Relaxed point defects in C2ON2 (P63/m)

Each is one defect in a periodic cell, named by the atoms that it adds and removes. Nearby atoms may have rearranged, and its site needn't be the most stable one. Unless it was free, the lattice is the bulk crystal's, which may come from another functional.

Br in place of one O atom (BrC36N36O17, charge +1), loosely relaxed in r2SCAN+rVV10:
90
Lattice="9.0531 0 -5.3424 -4.5266 7.8403 -5.3424 4.5266 7.8403 5.3424" pbc="T T T"
N 5.351 6.118 -9.367
N 2.828 7.86 -9.355
N 5.641 9.463 -9.336
C 5.527 3.665 -6.844
O 6.398 4.542 -6.773
O 6.37 11.111 -6.768
N 3.751 5.197 -6.716
N 3.45 6.285 -6.666
N 6.375 7.688 -6.715
N 7.162 8.502 -6.712
C 7.573 10.822 -6.724
O 0.717 7.771 -6.595
C 0.365 8.951 -6.541
N 3.675 9.468 -6.457
N 2.578 9.745 -6.428
C 1.303 10.07 -6.434
O 8.354 7.969 -4.052
N 9.802 2.687 -3.997
Br 6.783 3.042 -3.997
C 0.455 3.886 -4.014
C 9.458 3.975 -4.005
C 8.11 4.323 -4.009
O 2.721 4.607 -3.982
C 1.515 4.885 -3.99
C -1.326 5.537 -4.024
C 7.752 5.672 -4.024
N -2.606 5.84 -4.027
N 6.462 6.004 -4.019
C 0.992 6.246 -3.971
C 10.09 6.342 -4.045
N 5.399 6.377 -4.013
C -0.405 6.665 -3.988
C 8.715 6.798 -4.04
O -0.77 7.846 -3.976
N 5.602 9.352 -3.985
N 5.275 10.435 -3.993
C 4.926 11.702 -4.002
C 3.5 12 -3.967
O 7.213 12.344 -4.039
C 6.021 12.662 -4.02
C 3.214 13.433 -3.977
C 5.556 14.047 -4.013
N 6.508 14.948 -4.014
N 1.893 7.203 -3.944
N 2.683 8.012 -3.917
O 2.626 11.13 -3.941
N 11.632 9.747 -1.571
C 10.358 10.076 -1.566
C 9.416 8.963 -1.469
O 9.763 7.778 -1.447
C 8.033 9.414 -1.403
C -0.983 9.452 -1.363
C 7.545 10.791 -1.394
C -0.415 11.814 -1.359
C 8.628 11.769 -1.435
N -0.782 13.077 -1.358
N 2.587 0.624 -1.295
N 3.743 5.185 -1.281
N 3.455 6.277 -1.336
N 6.328 7.663 -1.305
O 0.761 7.842 -1.305
N 7.118 8.471 -1.346
C 0.416 9.028 -1.337
N 3.728 9.542 -1.349
N 2.634 9.824 -1.342
C 1.355 10.139 -1.341
O 6.353 11.098 -1.341
C 1.024 11.559 -1.34
O 1.871 12.454 -1.327
C 3.507 1.565 -1.239
C 3.013 2.936 -1.231
O 1.814 3.24 -1.24
C 5.522 3.656 -1.159
C 4.092 3.917 -1.214
O 6.384 4.54 -1.236
O 2.681 4.625 1.333
C 1.506 4.97 1.326
C 8.703 6.688 1.345
N 1.98 7.27 1.277
O 8.4 7.885 1.337
N 2.804 8.039 1.256
N 5.688 9.384 1.316
N 5.364 10.467 1.321
O 2.7 11.058 1.275
C 3.542 11.961 1.301
N 6.467 5.925 1.369
N 5.371 6.201 1.368
N 3.676 9.471 3.799
N 3.441 6.327 3.985
N 6.315 7.665 4.002

Br in place of one O atom (BrC36N36O17, charge -1, atomic moments summing to 1.3 μB), relaxed in r2SCAN+rVV10:
90
Lattice="9.0531 0 -5.3424 -4.5266 7.8403 -5.3424 4.5266 7.8403 5.3424" pbc="T T T"
N 5.388 6.144 -9.396
N 2.856 7.902 -9.35
N 5.621 9.459 -9.313
C 5.546 3.637 -6.909
O 6.418 4.513 -6.895
N 3.78 5.194 -6.722
N 6.424 7.653 -6.7
N 7.175 8.503 -6.706
C 7.584 10.833 -6.699
O 6.384 11.127 -6.683
N 3.453 6.275 -6.635
O 0.686 7.755 -6.577
C 0.346 8.94 -6.495
N 3.681 9.453 -6.443
N 2.578 9.711 -6.388
C 1.303 10.035 -6.363
N -2.568 5.861 -4.051
C 10.033 6.297 -4.053
C 8.662 6.792 -4.055
O 8.365 7.99 -4.069
N 9.724 2.683 -3.984
Br 6.658 3.065 -3.991
C 0.455 3.85 -4.03
C 9.367 3.951 -4
C 8.011 4.349 -4.008
O 2.732 4.534 -3.987
C 1.533 4.835 -3.991
C -1.293 5.541 -4.044
C 7.661 5.721 -4.026
N 6.396 6.097 -4.022
C 1.048 6.209 -3.963
N 5.308 6.461 -4.017
C -0.346 6.646 -3.985
O -0.694 7.83 -3.959
N 5.679 9.406 -3.979
N 5.289 10.472 -3.984
C 4.937 11.741 -3.99
O 7.226 12.383 -4.032
C 6.032 12.7 -4.014
C 3.224 13.477 -3.959
C 5.578 14.087 -4.004
N 6.526 14.994 -4.007
N 1.948 7.167 -3.935
N 2.687 8.03 -3.911
O 2.648 11.172 -3.896
C 3.519 12.046 -3.942
N 11.647 9.725 -1.614
C 10.372 10.05 -1.631
C 9.413 8.959 -1.494
C 8.653 11.767 -1.468
O 9.749 7.772 -1.421
N 7.118 8.466 -1.361
C 0.417 9.032 -1.357
C 8.028 9.415 -1.42
C -0.978 9.463 -1.368
N 3.733 9.522 -1.35
N 2.641 9.821 -1.351
C 1.363 10.141 -1.354
C 7.567 10.794 -1.412
C -0.394 11.824 -1.362
N -0.769 13.085 -1.365
N 2.564 0.627 -1.283
O 1.832 3.258 -1.316
N 3.771 5.183 -1.264
N 3.454 6.267 -1.35
N 6.383 7.6 -1.323
O 0.766 7.847 -1.346
O 6.375 11.115 -1.345
C 1.037 11.561 -1.349
O 1.887 12.458 -1.333
C 3.49 1.559 -1.214
C 3.023 2.942 -1.234
C 4.111 3.913 -1.174
C 5.53 3.625 -1.082
O 6.401 4.501 -1.107
N 2.741 8.004 1.244
O 2.697 11.071 1.215
O 2.612 4.581 1.344
C 1.423 4.913 1.327
N 1.926 7.213 1.266
N 5.706 9.351 1.287
N 5.35 10.427 1.298
C 3.553 11.961 1.269
N 6.475 5.96 1.385
N 5.369 6.208 1.381
C 8.726 6.723 1.355
O 8.421 7.921 1.35
N 3.696 9.458 3.776
N 3.393 6.318 3.97
N 6.276 7.677 4.007

Br in place of one O atom (BrC36N36O17, atomic moments summing to 0.6 μB), loosely relaxed in r2SCAN+rVV10:
90
Lattice="9.0531 0 -5.3424 -4.5266 7.8403 -5.3424 4.5266 7.8403 5.3424" pbc="T T T"
N 5.374 6.129 -9.39
N 2.854 7.882 -9.344
N 5.63 9.443 -9.323
C 5.531 3.649 -6.901
O 6.396 4.529 -6.88
N 3.756 5.186 -6.713
N 6.401 7.666 -6.711
N 7.17 8.495 -6.708
C 7.57 10.82 -6.695
O 6.37 11.109 -6.68
N 3.462 6.275 -6.637
O 0.703 7.767 -6.58
C 0.357 8.951 -6.509
N 3.676 9.464 -6.45
N 2.577 9.731 -6.398
C 1.302 10.053 -6.372
C 10.037 6.301 -4.053
O 8.353 7.982 -4.06
N 9.771 2.681 -3.986
Br 6.685 3.056 -4.007
C 0.457 3.865 -4.03
C 9.399 3.944 -4.001
C 8.039 4.34 -4.008
O 2.729 4.566 -3.995
C 1.527 4.855 -3.998
C -1.306 5.536 -4.042
C 7.675 5.706 -4.023
N -2.584 5.85 -4.047
N 6.409 6.079 -4.016
C 1.025 6.222 -3.97
N 5.328 6.458 -4.015
C -0.37 6.65 -3.989
C 8.661 6.786 -4.049
O -0.725 7.832 -3.969
N 5.627 9.381 -3.979
N 5.299 10.463 -3.985
C 4.946 11.73 -3.991
O 7.225 12.388 -4.028
C 6.03 12.698 -4.012
C 3.224 13.454 -3.961
C 5.569 14.081 -4.004
N 6.522 14.984 -4.004
N 1.924 7.18 -3.941
N 2.693 8.008 -3.912
O 2.656 11.146 -3.907
C 3.522 12.024 -3.947
N 11.638 9.737 -1.604
C 10.363 10.062 -1.624
C 9.421 8.96 -1.485
C 8.634 11.76 -1.453
N 3.468 6.271 -1.354
O 9.766 7.776 -1.421
N 7.125 8.455 -1.358
C 0.414 9.028 -1.353
C 8.034 9.404 -1.414
C -0.982 9.452 -1.364
C 1.351 10.144 -1.35
C 7.556 10.781 -1.403
C -0.413 11.813 -1.356
N -0.786 13.073 -1.36
N 2.573 0.623 -1.285
O 1.824 3.24 -1.322
N 3.753 5.179 -1.279
N 6.362 7.62 -1.318
O 0.769 7.846 -1.343
N 3.72 9.536 -1.347
N 2.627 9.827 -1.347
O 6.362 11.087 -1.342
C 1.023 11.564 -1.346
O 1.87 12.463 -1.335
C 3.497 1.556 -1.226
C 3.017 2.935 -1.248
C 4.098 3.912 -1.196
C 5.523 3.642 -1.095
O 6.385 4.525 -1.119
N 2.76 7.984 1.24
O 2.703 11.06 1.229
O 2.635 4.603 1.34
C 1.44 4.915 1.327
N 1.928 7.218 1.265
O 8.401 7.905 1.349
N 5.683 9.361 1.295
N 5.357 10.444 1.302
C 3.549 11.958 1.274
N 6.475 5.938 1.385
N 5.376 6.203 1.383
C 8.714 6.71 1.355
N 3.681 9.461 3.781
N 3.42 6.318 3.975
N 6.285 7.68 4.015

Br in place of one O atom (BrC36N36O17, charge +1), loosely relaxed in HSE06:
90
Lattice="9.0531 0 -5.3424 -4.5266 7.8403 -5.3424 4.5266 7.8403 5.3424" pbc="T T T"
N 5.372 6.127 -9.371
N 2.825 7.846 -9.335
N 5.622 9.477 -9.341
C 5.524 3.657 -6.833
O 6.388 4.531 -6.761
O 6.387 11.102 -6.751
N 3.758 5.194 -6.707
N 3.466 6.276 -6.654
N 6.389 7.708 -6.705
N 7.173 8.512 -6.704
C 7.586 10.822 -6.716
O 0.712 7.799 -6.617
C 0.36 8.972 -6.554
N 3.658 9.46 -6.457
N 2.573 9.746 -6.431
C 1.303 10.075 -6.445
N 9.795 2.695 -4
Br 6.795 3.034 -3.997
C 0.45 3.889 -4.011
C 9.441 3.98 -4.005
C 8.098 4.319 -4.006
O 2.702 4.61 -3.981
C 1.502 4.885 -3.991
C -1.319 5.541 -4.023
C 7.748 5.662 -4.018
N -2.595 5.847 -4.028
N 6.461 5.998 -4.008
C 0.995 6.244 -3.98
C 10.076 6.315 -4.041
N 5.407 6.369 -4
C -0.396 6.658 -3.994
C 8.71 6.776 -4.033
N 1.897 7.195 -3.958
O -0.758 7.832 -3.984
O 8.341 7.938 -4.04
N 5.591 9.376 -3.988
N 5.275 10.452 -3.995
O 2.639 11.14 -3.955
C 4.925 11.716 -4.003
C 3.505 12.01 -3.975
O 7.197 12.364 -4.028
C 6.01 12.675 -4.015
C 3.215 13.434 -3.986
C 5.551 14.054 -4.008
N 6.499 14.953 -4.001
N 2.684 7.995 -3.935
N 11.626 9.745 -1.564
C 10.356 10.078 -1.556
C 9.413 8.977 -1.461
O 9.763 7.8 -1.429
C 8.036 9.419 -1.397
C -0.973 9.458 -1.358
C 7.56 10.792 -1.391
C -0.408 11.809 -1.355
C 8.633 11.769 -1.43
N -0.772 13.069 -1.352
N 2.588 0.632 -1.309
C 3.505 1.57 -1.252
O 1.837 3.239 -1.261
N 3.755 5.184 -1.289
N 3.476 6.269 -1.343
N 6.339 7.678 -1.3
O 0.762 7.852 -1.313
N 7.123 8.48 -1.34
C 0.417 9.032 -1.34
N 3.709 9.541 -1.348
N 2.624 9.826 -1.345
C 1.348 10.14 -1.345
O 6.373 11.095 -1.339
C 1.024 11.555 -1.342
O 1.864 12.448 -1.331
C 3.03 2.939 -1.244
C 5.521 3.653 -1.17
C 4.1 3.918 -1.221
O 6.378 4.534 -1.246
O 2.668 4.612 1.334
C 1.496 4.952 1.327
C 8.702 6.681 1.341
N 1.965 7.241 1.278
O 8.391 7.869 1.331
N 2.786 7.999 1.254
N 5.667 9.395 1.321
N 5.351 10.472 1.324
O 2.711 11.072 1.28
C 3.546 11.972 1.304
N 6.471 5.924 1.36
N 5.385 6.205 1.36
N 3.658 9.459 3.808
N 3.456 6.311 3.99
N 6.319 7.682 3.991

Br in place of one O atom (BrC36N36O17, atomic moments summing to 0.6 μB), loosely relaxed in HSE06:
90
Lattice="9.0531 0 -5.3424 -4.5266 7.8403 -5.3424 4.5266 7.8403 5.3424" pbc="T T T"
N 5.394 6.136 -9.395
N 2.844 7.866 -9.342
N 5.61 9.455 -9.327
C 5.526 3.642 -6.896
O 6.385 4.518 -6.881
N 3.764 5.18 -6.712
N 6.406 7.687 -6.71
N 7.175 8.504 -6.707
C 7.582 10.82 -6.694
O 6.388 11.107 -6.679
N 3.477 6.262 -6.637
O 0.701 7.785 -6.591
C 0.354 8.96 -6.514
N 3.655 9.458 -6.45
N 2.567 9.73 -6.399
C 1.296 10.056 -6.382
O 8.353 7.958 -4.053
N 9.761 2.687 -3.99
Br 6.703 3.054 -3.993
C 0.454 3.871 -4.028
C 9.393 3.947 -4.003
C 8.038 4.335 -4.006
O 2.713 4.57 -3.993
C 1.517 4.856 -3.997
C -1.3 5.537 -4.043
C 7.676 5.696 -4.023
N -2.574 5.853 -4.049
N 6.419 6.08 -4.018
C 1.021 6.217 -3.975
C 10.029 6.293 -4.049
N 5.347 6.459 -4.017
C -0.367 6.644 -3.994
C 8.66 6.77 -4.044
O -0.72 7.82 -3.972
N 5.613 9.399 -3.981
N 5.295 10.474 -3.986
C 4.944 11.739 -3.99
O 7.21 12.394 -4.024
C 6.022 12.702 -4.01
C 3.227 13.453 -3.963
C 5.563 14.079 -4.003
N 6.512 14.981 -4.002
N 1.921 7.17 -3.948
N 2.689 7.987 -3.921
O 2.666 11.156 -3.909
C 3.526 12.031 -3.95
N 11.63 9.737 -1.599
C 10.358 10.063 -1.614
C 9.418 8.968 -1.479
C 8.635 11.756 -1.454
N 3.485 6.259 -1.354
O 9.765 7.792 -1.413
N 7.132 8.464 -1.352
C 0.412 9.035 -1.353
C 8.039 9.41 -1.411
C -0.976 9.458 -1.363
C 1.347 10.144 -1.351
C 7.565 10.78 -1.402
C -0.407 11.808 -1.356
N -0.777 13.066 -1.358
N 2.581 0.634 -1.289
C 3.028 2.937 -1.251
O 1.84 3.24 -1.329
N 3.762 5.175 -1.281
N 6.369 7.641 -1.31
O 0.766 7.858 -1.345
N 3.703 9.531 -1.345
N 2.62 9.825 -1.347
O 6.377 11.084 -1.342
C 1.021 11.556 -1.348
O 1.862 12.452 -1.337
C 3.502 1.565 -1.23
C 4.101 3.909 -1.196
C 5.518 3.636 -1.099
O 6.376 4.514 -1.119
N 2.749 7.959 1.242
O 2.714 11.071 1.233
O 2.617 4.603 1.339
C 1.43 4.915 1.326
N 1.921 7.203 1.269
O 8.397 7.888 1.346
N 5.665 9.376 1.3
N 5.348 10.453 1.306
C 3.554 11.967 1.277
N 6.483 5.939 1.383
N 5.394 6.209 1.381
C 8.714 6.7 1.353
N 3.662 9.457 3.788
N 3.438 6.304 3.978
N 6.296 7.7 4.012
